Relaxed point defects in SrPdGa3 (Cmcm)

Each is one defect in a periodic cell, named by the atoms that it adds and removes. Nearby atoms may have rearranged, and its site needn't be the most stable one. Unless it was free, the lattice is the bulk crystal's, which may come from another functional.

One Sr vacancy (Ga36Pd12Sr11), relaxed in PBEsol:
59
Lattice="0 -10.3765 0 9.5715 5.1883 0 0 0 11.8982" pbc="T T T"
Ga 1.39 -5.218 0.036
Ga 7.825 -5.119 0.014
Ga 8.181 -0.03 0.036
Ga 1.747 0.069 0.014
Ga 3.067 -8.582 1.487
Pd 3.274 -6.11 1.487
Ga 0 -3.501 1.487
Ga 6.505 -3.394 1.487
Sr 3.199 -2.721 1.487
Pd 0 -1.017 1.487
Pd 6.298 -0.922 1.487
Sr 6.372 2.467 1.487
Ga 1.39 -5.218 2.939
Ga 8.181 -0.03 2.939
Ga 5.053 -5.137 2.987
Ga 7.825 -5.119 2.96
Ga 1.747 0.069 2.96
Ga 4.518 0.052 2.987
Ga 0 -6.931 4.321
Pd 3.186 -4.169 4.435
Pd 6.385 1.019 4.435
Pd 0 -9.378 4.51
Sr 3.195 -7.604 4.468
Ga 6.398 -6.859 4.461
Sr 0 -2.441 4.46
Sr 6.376 -2.416 4.468
Ga 3.173 -1.67 4.461
Ga 1.378 -5.203 5.916
Ga 4.977 -5.176 5.944
Ga 4.595 0.012 5.944
Ga 8.193 -0.014 5.916
Ga 7.769 -5.185 5.966
Ga 1.803 0.003 5.966
Sr 0 -7.912 7.436
Pd 3.174 -6.185 7.436
Ga 0 -3.517 7.436
Ga 6.369 -3.491 7.436
Sr 3.185 -2.751 7.436
Pd 0 -1.028 7.436
Pd 6.398 -0.997 7.436
Ga 3.203 1.698 7.436
Sr 6.386 2.438 7.436
Ga 4.977 -5.176 8.929
Ga 7.769 -5.185 8.907
Ga 1.803 0.003 8.907
Ga 4.595 0.012 8.929
Ga 1.378 -5.203 8.957
Ga 8.193 -0.014 8.957
Pd 0 -9.378 10.363
Sr 3.195 -7.604 10.405
Ga 6.398 -6.859 10.411
Pd 3.186 -4.169 10.438
Sr 0 -2.441 10.413
Sr 6.376 -2.416 10.405
Ga 3.173 -1.67 10.411
Pd 6.385 1.019 10.438
Ga 0 -6.931 10.552
Ga 5.053 -5.137 11.886
Ga 4.518 0.052 11.886
